Relaxed structures from a DFT study of these cases:
- Ge on In's site with added H near the interface of amorphous Al2O3 on amorphous In3GaZn2O8
- Ge on In's site near the interface of amorphous Al2O3 on amorphous In3GaZn2O8

They can include metastable forms and reference structures, such as a clean host or a free molecule. Learned potentials proposed many of the starting structures, and made any amorphous part.

A periodic cell (Al52Ga10GeHIn29O158Zn20), relaxed in r2SCAN:
271
Lattice="11 0 0 0 11 0 0 0 26.1985" pbc="T T T"
O 7.539 9.476 0.248
O 0.33 10.068 0.209
In 8.24 3.517 0.402
O 5.546 7.165 0.625
In 2.558 3.758 0.651
Zn 6.928 0.235 0.82
Zn 3.586 0.351 0.776
O 9.218 5.186 1.018
Ga 5.734 5.276 1.054
In 3.47 7.466 1.107
In 9.393 9.109 1.09
O 5.973 3.193 1.156
O 1.316 7.734 1.157
O 3.857 5.228 1.424
In 0.086 6.031 1.422
Zn 0.054 2.424 1.627
O 9.185 2.245 1.716
O 3.273 9.686 1.744
O 3.293 2.045 1.917
Zn 1.338 9.719 1.959
O 1.039 3.986 2.273
O 5.854 0.117 2.442
O 9.451 7.493 2.418
O 0.872 0.799 2.571
O 8.857 10.525 2.58
Zn 8.457 5.733 2.728
In 5.333 2.126 2.807
O 6.522 5.643 2.768
O 3.943 7.282 3.167
Zn 4.152 5.209 3.428
Ga 10.331 0.102 3.514
Ga 2.345 1.552 3.483
Zn 8.88 2.744 3.539
O 0.583 6.521 3.617
O 0.248 9.447 3.631
In 4.297 9.478 3.574
O 7.171 1.981 3.942
O 9.45 4.52 4.026
Ga 10.205 7.74 4.129
O 4.726 3.54 4.214
O 6.165 8.94 4.22
In 7.279 10.716 4.168
O 3.573 0.401 4.285
In 0.664 4.449 4.323
Zn 2.323 7.14 4.295
O 10.055 1.519 4.606
In 6.431 6.907 4.596
O 2.676 5.309 4.829
O 1.787 2.594 4.898
O 8.555 7.148 5.026
O 2.955 8.741 5.222
Zn 1.186 9.51 5.373
In 6.342 2.9 5.634
O 8.864 10.182 5.588
O 6.87 5.017 5.703
O 10.869 8.109 5.904
O 6.352 0.511 5.993
Zn 4.325 0.533 6.066
In 8.984 5.013 6.077
In 3.165 3.914 6.197
O 0.136 4.867 6.313
O 5.156 6.947 6.282
In 9.208 1.064 6.488
Zn 1.214 1.613 6.553
O 4.548 2.416 6.634
O 8.16 2.967 6.756
In 8.907 8.428 6.865
O 1.184 10.678 6.858
Zn 0.432 6.587 7.085
In 3.873 8.275 7.133
Zn 5.879 5.506 7.337
O 10.649 2.015 7.545
O 4.313 10.327 7.627
O 2.156 2.88 7.748
O 9.397 6.448 7.662
O 1.806 7.772 7.904
O 7.171 8.744 7.986
In 6.451 10.773 8.007
O 4.197 4.766 8.13
Ga 0.962 9.475 8.21
O 8.387 0.551 8.377
In 4.045 2.606 8.72
O 10.208 9.164 8.802
O 5.977 1.723 8.939
In 7.816 2.785 8.862
O 6.865 4.842 8.926
In 0.427 3.076 9.118
O 4.334 8.045 9.232
Zn 8.672 5.621 9.256
O 9.477 3.876 9.713
O 1.829 9.712 9.824
In 6.529 8.171 9.892
In 3.967 10.177 9.889
O 3.261 1.163 10.004
Zn 2.43 7.634 9.96
In 9.335 0.087 10.15
In 4.891 5.25 10.09
O 6.089 10.204 10.211
O 10.89 1.397 10.398
O 1.879 3.876 10.39
O 8.585 7.209 10.421
Ga 10.235 8.061 10.357
Zn 1.526 0.457 10.703
O 0.681 6.986 10.685
O 4.676 3.3 10.751
Zn 6 1.608 10.94
O 7.999 1.671 10.859
O 6.07 6.574 11.148
O 3.422 6.484 11.346
Ga 3.014 2.803 11.544
O 9.918 9.543 11.515
In 9.28 2.94 11.85
In 1.467 5.369 11.916
O 3.599 9.738 11.963
Zn 7.901 6.335 12.099
O 2.101 1.379 12.317
O 10.848 4.052 12.442
O 7.958 4.503 12.621
O 5.351 1.194 12.681
Ge 4.619 7.043 12.655
O 5.804 8.39 12.846
Zn 5.276 10.285 12.847
O 2.89 4.096 12.863
O 10.03 1.4 13.292
H 5.206 5.796 13.311
Ga 9.888 8.997 13.292
O 8.577 7.667 13.401
Ga 0.849 1.444 13.604
In 2.403 9.413 13.562
O 0.567 8.342 13.728
O 3.408 7.533 13.912
O 0.907 5.652 14.07
Ga 5.923 1.969 14.211
Al 10.951 4.209 14.178
O 5.687 3.802 14.317
Al 7.515 4.17 14.3
Zn 3.864 4.41 14.383
O 7.725 2.372 14.474
O 1.288 10.92 14.535
In 7.046 8.46 14.576
O 6.318 10.419 14.64
O 0.916 2.866 14.763
O 9.393 9.925 14.825
Al 0.699 7.087 14.973
O 9.437 4.464 15.078
In 9.172 1.06 15.214
O 7.26 5.676 15.362
O 3.033 9.351 15.658
O 10.145 7.242 15.847
Al 3.613 7.624 15.83
O 5.244 1.522 15.936
O 4.016 5.756 15.884
O 5.577 7.652 15.945
Al 8.935 5.942 15.986
O 1.903 6.894 16.211
Al 1.802 10.498 16.219
Al 6.144 0.018 16.278
O 2.998 3.506 16.289
Al 9.717 8.957 16.308
Al 5.734 5.826 16.395
Al 1.222 2.625 16.526
O 8.031 8.451 16.61
O 10.383 2.037 16.718
Al 2.355 5.185 16.674
O 7.824 0.362 16.782
O 2.049 1.109 16.854
Al 4.531 2.833 16.944
O 0.264 9.698 16.915
O 0.626 4.317 17.029
O 5.704 4.164 17.234
Al 9.758 3.573 17.377
O 5.474 9.823 17.386
Al 6.501 8.253 17.494
O 8.864 5.154 17.566
O 8.016 2.871 17.812
O 3.833 7.743 17.858
O 6.587 6.397 17.966
Al 7.233 4.436 18.125
O 2.573 10.238 18.203
Al 7.894 1.212 18.33
Al 4.068 9.393 18.349
O 4.185 2.01 18.446
O 2.524 5.303 18.433
Al 2.523 1.112 18.694
Al 0.812 9.616 18.652
O 1.412 2.57 18.763
Al 2.682 6.96 18.941
Al 1.082 4.375 19.066
O 6.447 0.604 19.162
O 10.181 3.494 19.174
O 1.299 8 19.155
O 6.793 8.547 19.246
O 10.122 9.099 19.261
O 9.303 0.883 19.358
O 0.015 5.76 19.444
O 0.77 0.208 19.537
Al 10.864 1.85 19.51
Al 7.18 6.816 19.693
O 7.465 4.745 19.875
Al 9.406 5.044 19.942
Al 10.634 7.446 19.904
Al 5.047 1.555 19.964
O 8.893 6.817 20.029
O 4.502 9.374 20.14
Al 6.35 10.007 20.287
Al 9.447 10.357 20.259
O 3.315 0.891 20.399
O 3.396 6.794 20.545
O 1.812 4.314 20.886
O 5.896 6.408 20.872
O 5.876 2.85 20.965
O 7.94 10.223 21.072
O 0.419 1.91 21.252
Al 6.099 4.653 21.32
Al 4.79 7.783 21.297
Al 0.93 0.197 21.444
O 5.535 0.383 21.385
O 2.049 9.83 21.544
Al 3.763 10.498 21.482
O 9.8 4.647 21.628
Al 2.906 5.505 21.634
O 0.113 7.444 21.621
O 10.386 10.413 21.729
O 6.132 8.803 21.972
Al 1.339 3.103 22.079
O 4.326 4.589 22.207
Al 6.469 1.695 22.301
Al 1.665 8.162 22.389
Al 0.07 5.767 22.521
O 3.588 8.274 22.587
O 8.133 2.292 22.687
Al 7.52 9.584 22.661
O 7.146 4.859 22.829
O 1.848 6.307 22.797
O 2.73 2.419 23.003
Al 8.78 4.088 22.968
O 0.603 4.049 23.327
O 3.947 10.918 23.297
O 0.98 0.423 23.429
Al 10.42 10.01 23.428
Al 4.106 3.411 23.516
O 8.944 8.909 23.475
O 6.994 0.091 23.571
O 5.551 2.395 23.689
O 9.789 5.896 23.774
Al 2.613 0.864 23.877
O 0.708 8.809 23.862
O 4.96 6.429 24.093
Al 6.511 5.761 24.238
Al 4.101 7.902 24.215
Al 8.501 1.497 24.261
Al 9.208 7.387 24.424
Al 5.375 10.8 24.355
O 9.797 0.324 24.57
O 9.306 3.361 24.597
O 7.511 7.117 24.843
O 5.344 9.095 24.821
Al 0.037 3.851 24.962
O 3.975 3.393 25.301
Al 0.496 0.608 25.365
O 2.777 8.046 25.351
O 2.317 0.622 25.557
Al 5.654 2.587 25.598
O 6.561 4.604 25.579
Al 0.981 8.408 25.627
O 7.428 1.783 25.659
O 5.155 0.763 25.835
O 10.224 7.771 25.809
Al 6.511 8.214 25.831
O 0.421 2.332 25.861
O 0.989 4.953 25.967

A periodic cell (Al52Ga10GeHIn29O158Zn20), relaxed in r2SCAN:
271
Lattice="11 0 0 0 11 0 0 0 26.1985" pbc="T T T"
O 7.539 9.468 0.248
O 0.354 10.115 0.208
In 8.276 3.526 0.329
In 2.534 3.772 0.605
O 5.563 7.138 0.604
Zn 3.566 0.38 0.782
Zn 6.926 0.219 0.859
Ga 5.727 5.248 1.05
O 9.234 5.203 0.99
O 5.953 3.194 1.149
In 3.494 7.474 1.11
In 9.397 9.15 1.105
O 1.343 7.767 1.181
O 3.843 5.233 1.408
In 0.091 6.071 1.415
Zn 0.031 2.502 1.589
O 9.166 2.287 1.713
O 3.264 9.709 1.739
O 3.264 2.083 1.905
Zn 1.328 9.753 1.969
O 1.021 4.041 2.274
O 9.399 7.528 2.429
O 5.82 0.137 2.459
O 0.834 0.858 2.546
O 8.81 10.581 2.558
Zn 8.439 5.752 2.684
In 5.302 2.153 2.802
O 6.512 5.641 2.759
O 3.94 7.294 3.176
Zn 4.082 5.211 3.408
Ga 10.296 0.173 3.471
Ga 2.299 1.611 3.465
Zn 8.83 2.792 3.525
O 0.532 6.57 3.626
O 0.191 9.502 3.62
In 4.264 9.513 3.576
O 7.132 2.023 3.945
O 9.405 4.562 4.026
Ga 10.143 7.777 4.139
O 4.673 3.56 4.203
O 6.125 8.968 4.23
In 7.237 10.75 4.171
O 3.505 0.431 4.26
In 0.604 4.493 4.322
Zn 2.284 7.172 4.269
O 10.002 1.555 4.601
In 6.371 6.92 4.561
O 2.619 5.34 4.814
O 1.728 2.633 4.893
O 8.492 7.181 5.042
O 2.891 8.771 5.205
Zn 1.126 9.548 5.365
In 6.281 2.937 5.636
O 8.782 10.222 5.609
O 6.802 5.051 5.704
O 10.794 8.162 5.916
Zn 4.256 0.58 6.028
O 6.288 0.569 5.973
In 8.915 5.062 6.076
In 3.101 3.955 6.191
O 0.069 4.914 6.323
O 5.113 6.984 6.267
In 9.142 1.117 6.477
Zn 1.143 1.65 6.537
O 4.469 2.446 6.615
O 8.103 3.025 6.759
In 8.809 8.465 6.869
O 1.095 10.715 6.853
Zn 0.335 6.636 7.093
In 3.826 8.302 7.107
Zn 5.831 5.563 7.346
O 10.587 2.052 7.544
O 4.248 10.355 7.557
O 2.082 2.915 7.742
O 9.308 6.492 7.692
O 1.723 7.83 7.903
O 7.121 8.822 8.047
In 6.392 10.844 7.976
O 4.11 4.8 8.07
Ga 0.839 9.527 8.206
O 8.323 0.625 8.37
In 3.964 2.62 8.702
O 10.092 9.208 8.824
O 5.926 1.825 8.881
In 7.759 2.861 8.868
O 6.752 4.922 8.971
In 0.352 3.161 9.086
O 4.326 8.111 9.209
Zn 8.56 5.69 9.298
O 9.414 3.949 9.714
O 1.724 9.768 9.819
In 3.873 10.17 9.764
O 3.224 1.121 9.944
Zn 2.181 7.675 9.893
In 4.676 5.289 10.039
In 6.488 8.306 9.988
In 9.286 0.14 10.124
O 5.965 10.384 10.145
O 10.816 1.484 10.394
O 1.829 3.921 10.371
Ga 10.037 8.105 10.398
O 8.366 7.26 10.5
Zn 1.466 0.584 10.633
O 0.445 6.979 10.644
O 4.578 3.32 10.723
Zn 5.926 1.61 10.869
O 7.941 1.704 10.867
O 3.182 6.561 11.171
O 5.739 6.62 11.195
O 9.863 9.621 11.524
Ga 2.951 2.929 11.603
In 9.281 2.934 11.851
In 1.349 5.423 11.881
O 3.522 9.223 11.858
Ge 4.449 7.614 12.148
O 2.117 1.418 12.294
Zn 7.717 6.381 12.273
O 5.967 8.699 12.369
O 10.931 3.912 12.46
O 5.314 1.287 12.691
O 8.079 4.528 12.656
Zn 5.625 10.47 12.818
O 2.906 4.272 12.852
O 10.049 1.391 13.322
Ga 9.929 9.095 13.321
O 8.718 7.732 13.422
H 6.464 6.553 13.544
Ga 0.874 1.463 13.62
In 2.428 9.403 13.569
O 0.628 8.366 13.737
O 3.831 7.248 13.774
Zn 4.117 5.067 14.016
O 0.797 5.697 13.982
Ga 5.852 2.171 14.196
O 5.725 3.998 14.215
Al 10.975 4.185 14.191
Al 7.592 4.219 14.329
In 6.919 8.185 14.413
O 7.685 2.409 14.488
O 1.426 10.938 14.516
O 6.339 10.21 14.64
O 0.957 2.863 14.8
O 9.533 10.005 14.875
Al 0.694 7.081 14.966
In 9.168 1.099 15.238
O 9.496 4.44 15.154
O 7.345 5.568 15.558
O 3.067 9.227 15.569
O 5.252 1.507 15.863
O 4.079 5.696 15.938
O 10.205 7.222 15.908
Al 3.703 7.546 15.919
O 5.61 7.59 16.024
Al 9.008 5.922 16.105
O 1.981 6.811 16.102
Al 1.859 10.434 16.223
Al 6.159 10.971 16.206
Al 9.739 8.947 16.297
O 2.982 3.436 16.417
Al 5.782 5.755 16.479
Al 1.277 2.595 16.571
O 8.082 8.407 16.59
Al 2.419 5.114 16.673
O 7.806 0.362 16.762
O 10.419 2.002 16.75
O 2.062 1.042 16.859
O 0.329 9.633 16.907
Al 4.531 2.785 16.95
O 0.635 4.294 17.07
O 5.726 4.09 17.297
Al 9.815 3.549 17.404
O 5.501 9.807 17.372
Al 6.58 8.247 17.48
O 8.941 5.131 17.685
O 8.068 2.839 17.824
O 3.831 7.721 17.863
O 6.625 6.35 18.024
Al 7.277 4.39 18.159
O 2.621 10.168 18.165
Al 7.915 1.175 18.328
O 4.224 1.895 18.425
O 2.54 5.295 18.433
Al 4.129 9.36 18.373
Al 0.841 9.569 18.644
Al 2.545 1.048 18.687
O 1.449 2.526 18.754
Al 2.705 6.932 18.967
Al 1.109 4.343 19.065
O 6.494 0.558 19.203
O 10.225 3.454 19.216
O 1.324 7.964 19.177
O 6.833 8.533 19.245
O 9.337 0.832 19.346
O 10.153 9.066 19.269
O 0.825 0.167 19.52
Al 10.9 1.805 19.493
O 0.054 5.725 19.505
Al 7.212 6.803 19.711
O 7.495 4.681 19.917
Al 10.659 7.416 19.931
Al 5.062 1.488 19.957
Al 9.432 5.014 19.956
O 8.918 6.79 20.056
O 4.541 9.33 20.156
Al 6.39 9.969 20.313
Al 9.47 10.318 20.268
O 3.341 0.824 20.402
O 3.446 6.763 20.552
O 1.866 4.268 20.869
O 5.936 6.379 20.887
O 5.868 2.805 20.952
O 7.975 10.19 21.105
O 0.452 1.873 21.24
Al 6.117 4.618 21.306
Al 4.829 7.742 21.322
Al 0.963 0.166 21.43
O 5.55 0.328 21.413
Al 3.782 10.436 21.512
Al 2.942 5.467 21.625
O 0.133 7.425 21.648
O 2.065 9.793 21.555
O 9.779 4.653 21.685
O 10.421 10.386 21.729
O 6.178 8.759 21.983
Al 1.378 3.067 22.064
O 4.36 4.557 22.203
Al 6.441 1.666 22.276
Al 1.688 8.135 22.405
Al 0.118 5.746 22.543
O 3.626 8.281 22.589
O 8.126 2.174 22.663
Al 7.565 9.526 22.685
O 7.159 4.786 22.823
O 1.906 6.293 22.781
Al 8.73 3.907 22.894
O 2.766 2.377 22.976
O 0.668 4.035 23.299
O 3.955 10.886 23.329
O 0.989 0.401 23.439
Al 10.475 10.004 23.437
Al 4.126 3.378 23.505
O 9.002 8.882 23.494
O 7.03 0.028 23.624
O 5.566 2.35 23.688
Al 2.622 0.849 23.884
O 10.041 5.923 23.939
O 0.746 8.792 23.881
O 5.016 6.429 24.049
Al 8.403 1.327 24.244
Al 6.555 5.732 24.222
Al 4.13 7.881 24.218
Al 5.384 10.77 24.385
O 9.281 3.409 24.545
Al 9.29 7.376 24.469
O 9.802 0.304 24.571
O 7.571 7.083 24.831
O 5.373 9.065 24.824
Al 10.985 4.008 24.906
O 3.99 3.391 25.283
Al 0.482 0.68 25.368
O 2.808 8.041 25.357
O 2.305 0.711 25.569
Al 5.655 2.574 25.605
O 6.569 4.584 25.569
O 7.427 1.763 25.666
Al 1.011 8.436 25.65
O 0.377 2.424 25.824
Al 6.549 8.178 25.82
O 5.154 0.749 25.85
O 10.249 7.816 25.874
O 1.012 5.013 25.96

A periodic cell (Al52Ga10GeHIn29O158Zn20, charge +2), relaxed in r2SCAN:
271
Lattice="11 0 0 0 11 0 0 0 26.1985" pbc="T T T"
O 7.528 9.485 0.232
O 0.323 10.071 0.203
In 8.247 3.529 0.379
In 2.548 3.748 0.636
O 5.546 7.157 0.636
Zn 6.938 0.247 0.818
Zn 3.592 0.351 0.767
O 9.218 5.185 1.023
In 9.388 9.127 1.042
Ga 5.716 5.262 1.052
In 3.467 7.454 1.102
O 5.962 3.197 1.158
O 1.315 7.74 1.167
O 3.839 5.216 1.436
In 0.074 6.046 1.386
Zn 0.039 2.45 1.608
O 9.174 2.249 1.712
O 3.252 9.684 1.729
O 3.269 2.045 1.928
Zn 1.319 9.721 1.95
O 1.031 3.988 2.283
O 5.823 0.131 2.433
O 9.398 7.519 2.38
O 8.804 10.55 2.532
O 0.842 0.809 2.557
Zn 8.435 5.75 2.705
In 5.3 2.145 2.797
O 6.505 5.612 2.771
O 3.917 7.267 3.178
Ga 10.281 0.135 3.447
Zn 4.042 5.174 3.434
Ga 2.301 1.562 3.484
Zn 8.819 2.751 3.513
O 0.51 6.518 3.609
O 0.176 9.462 3.604
In 4.239 9.476 3.557
O 7.12 1.996 3.964
O 9.389 4.514 4.029
Ga 10.144 7.757 4.077
In 7.22 10.719 4.111
O 4.646 3.522 4.249
Zn 2.257 7.122 4.246
O 3.517 0.388 4.28
In 0.587 4.445 4.316
O 6.09 8.96 4.26
In 6.331 6.896 4.507
O 10.021 1.525 4.591
O 2.577 5.289 4.848
O 1.713 2.572 4.927
O 8.47 7.121 4.966
O 2.816 8.755 5.174
Zn 1.067 9.547 5.352
O 8.793 10.176 5.523
In 6.262 2.898 5.654
O 6.789 5.013 5.758
O 10.764 8.113 5.886
Zn 4.3 0.5 6.022
O 6.336 0.534 6.01
In 8.896 5.009 6.055
O 4.958 6.881 6.103
In 3.086 3.856 6.187
O 0.038 4.836 6.332
In 9.123 1.036 6.414
Zn 1.055 1.639 6.572
O 4.467 2.351 6.657
In 8.783 8.4 6.742
O 8.067 2.95 6.787
O 1.012 10.692 6.866
Zn 0.299 6.575 7.04
In 3.743 8.206 7.008
Zn 5.718 5.576 7.279
O 10.47 2.042 7.598
O 4.299 10.227 7.553
O 9.263 6.455 7.664
O 2.066 2.825 7.803
O 7.07 8.759 7.838
O 1.662 7.771 7.872
In 6.413 10.761 7.979
O 4.13 4.686 8.092
Ga 0.81 9.473 8.195
O 8.383 0.43 8.383
In 4.009 2.554 8.717
In 8.034 2.517 8.85
O 10.092 9.16 8.87
O 6.034 1.773 8.984
In 0.344 3.121 9.123
O 6.508 5.762 9.07
O 4.241 7.844 9.102
Zn 8.546 5.61 9.251
In 6.47 7.865 9.607
O 9.334 3.909 9.718
In 3.884 9.973 9.674
Zn 2.115 7.569 9.835
O 1.751 9.685 9.795
O 3.404 0.978 9.945
In 4.58 5.42 10.052
In 9.405 0.022 10.158
O 5.995 9.895 10.222
O 10.917 1.381 10.361
O 1.772 3.918 10.43
Ga 10.039 8.03 10.389
O 8.395 7.181 10.5
Zn 1.605 0.555 10.578
O 4.558 3.402 10.724
O 0.427 6.894 10.653
O 8.012 1.598 10.914
Zn 5.96 1.933 10.962
O 3.111 6.528 11.221
O 5.695 6.787 11.534
Ga 2.938 2.963 11.624
O 9.878 9.514 11.561
O 3.625 9.213 11.834
In 1.261 5.386 11.947
In 9.137 2.84 12.101
Zn 5.641 10.34 12.081
Zn 7.778 6.4 12.235
O 2.162 1.41 12.273
Ge 4.258 7.53 12.296
O 10.769 3.922 12.547
O 5.429 1.116 12.6
O 7.866 4.552 12.667
O 2.849 4.267 12.887
O 5.664 8.748 13.245
Ga 9.907 9.015 13.336
O 10.087 1.273 13.355
O 8.497 7.772 13.423
Ga 0.909 1.441 13.601
In 2.4 9.402 13.57
O 0.585 8.346 13.741
O 3.454 7.423 13.847
O 0.76 5.685 14.031
H 5.11 9.126 13.952
O 5.583 3.581 14.237
Ga 6 1.672 14.267
O 7.784 2.358 14.345
Al 7.281 4.105 14.269
Al 10.978 4.159 14.281
Zn 3.84 4.324 14.446
O 1.421 10.93 14.523
O 1.016 2.839 14.776
In 7.254 8.754 14.761
O 6.485 10.704 14.798
O 9.404 9.891 14.902
Al 0.681 7.085 14.998
In 9.212 1.076 15.296
O 9.566 4.356 15.323
O 7.277 5.57 15.364
O 3.152 9.328 15.572
O 4.094 5.776 15.879
O 10.131 7.239 15.866
Al 3.693 7.603 15.859
O 5.68 7.695 15.935
Al 8.949 5.893 16.015
O 5.328 1.564 16.06
O 1.961 6.891 16.147
Al 1.943 10.493 16.241
O 3.068 3.536 16.283
Al 5.792 5.864 16.427
Al 9.795 8.955 16.426
Al 6.244 0.12 16.511
Al 1.296 2.626 16.573
O 10.467 2.037 16.749
Al 2.405 5.199 16.69
O 8.096 8.517 16.734
O 2.155 1.119 16.834
O 7.964 0.384 16.898
O 0.38 9.683 16.884
Al 4.583 2.88 16.992
O 0.713 4.351 16.989
Al 9.815 3.634 17.286
O 5.751 4.204 17.254
O 5.52 9.814 17.424
O 8.898 5.211 17.635
Al 6.543 8.257 17.553
O 8.073 2.909 17.785
O 3.867 7.745 17.842
O 6.624 6.429 17.982
O 2.644 10.23 18.14
Al 7.279 4.453 18.15
Al 7.974 1.289 18.411
O 2.577 5.323 18.436
Al 4.12 9.382 18.389
O 4.209 2.07 18.485
Al 0.88 9.638 18.642
Al 2.574 1.127 18.699
O 1.47 2.596 18.702
Al 2.727 6.971 18.964
O 6.474 0.645 19.124
O 10.252 3.53 19.12
Al 1.123 4.397 19.069
O 1.354 8.028 19.154
O 10.164 9.131 19.198
O 6.818 8.552 19.294
O 9.365 0.924 19.415
O 0.071 5.797 19.421
O 0.853 0.239 19.487
Al 10.921 1.881 19.475
Al 7.223 6.82 19.734
O 7.498 4.769 19.89
Al 9.457 5.07 19.901
Al 10.675 7.472 19.895
Al 5.078 1.579 19.98
O 8.941 6.846 20.024
O 4.529 9.374 20.157
Al 6.377 10.01 20.322
Al 9.478 10.36 20.25
O 3.354 0.884 20.391
O 3.442 6.802 20.555
O 1.846 4.322 20.871
O 5.935 6.42 20.902
O 5.914 2.863 20.971
O 7.977 10.238 21.073
O 0.474 1.924 21.211
Al 6.125 4.661 21.339
Al 4.828 7.785 21.331
Al 0.972 0.214 21.427
O 5.577 0.396 21.372
O 2.079 9.838 21.527
Al 3.791 10.5 21.492
O 9.836 4.66 21.594
Al 2.936 5.512 21.638
O 0.143 7.47 21.609
O 10.439 10.405 21.697
O 6.159 8.831 21.985
Al 1.367 3.115 22.07
O 4.352 4.596 22.21
Al 6.5 1.709 22.313
Al 1.69 8.176 22.387
Al 0.09 5.781 22.5
O 3.609 8.29 22.595
O 8.164 2.304 22.683
Al 7.554 9.604 22.672
O 7.175 4.865 22.837
O 1.866 6.316 22.786
O 2.751 2.429 22.996
Al 8.819 4.112 22.953
O 0.617 4.056 23.312
O 3.974 10.935 23.291
O 1 0.438 23.405
Al 10.455 10.024 23.408
Al 4.123 3.419 23.518
O 8.979 8.921 23.469
O 7.012 0.104 23.575
O 5.57 2.407 23.691
O 9.795 5.899 23.745
Al 2.633 0.873 23.87
O 0.737 8.826 23.858
O 4.981 6.44 24.088
Al 6.531 5.764 24.24
Al 4.108 7.902 24.223
Al 8.524 1.514 24.258
Al 9.221 7.389 24.407
Al 5.393 10.801 24.361
O 9.821 0.336 24.553
O 9.326 3.372 24.594
O 7.527 7.124 24.845
O 5.34 9.098 24.832
Al 0.056 3.853 24.947
O 3.981 3.395 25.302
Al 0.509 0.614 25.356
O 2.779 8.027 25.354
O 2.325 0.612 25.546
Al 5.661 2.589 25.594
O 6.563 4.608 25.585
Al 0.991 8.409 25.619
O 7.44 1.793 25.656
O 5.165 0.769 25.838
O 10.243 7.755 25.796
Al 6.509 8.208 25.831
O 0.447 2.34 25.856
O 0.992 4.957 25.962
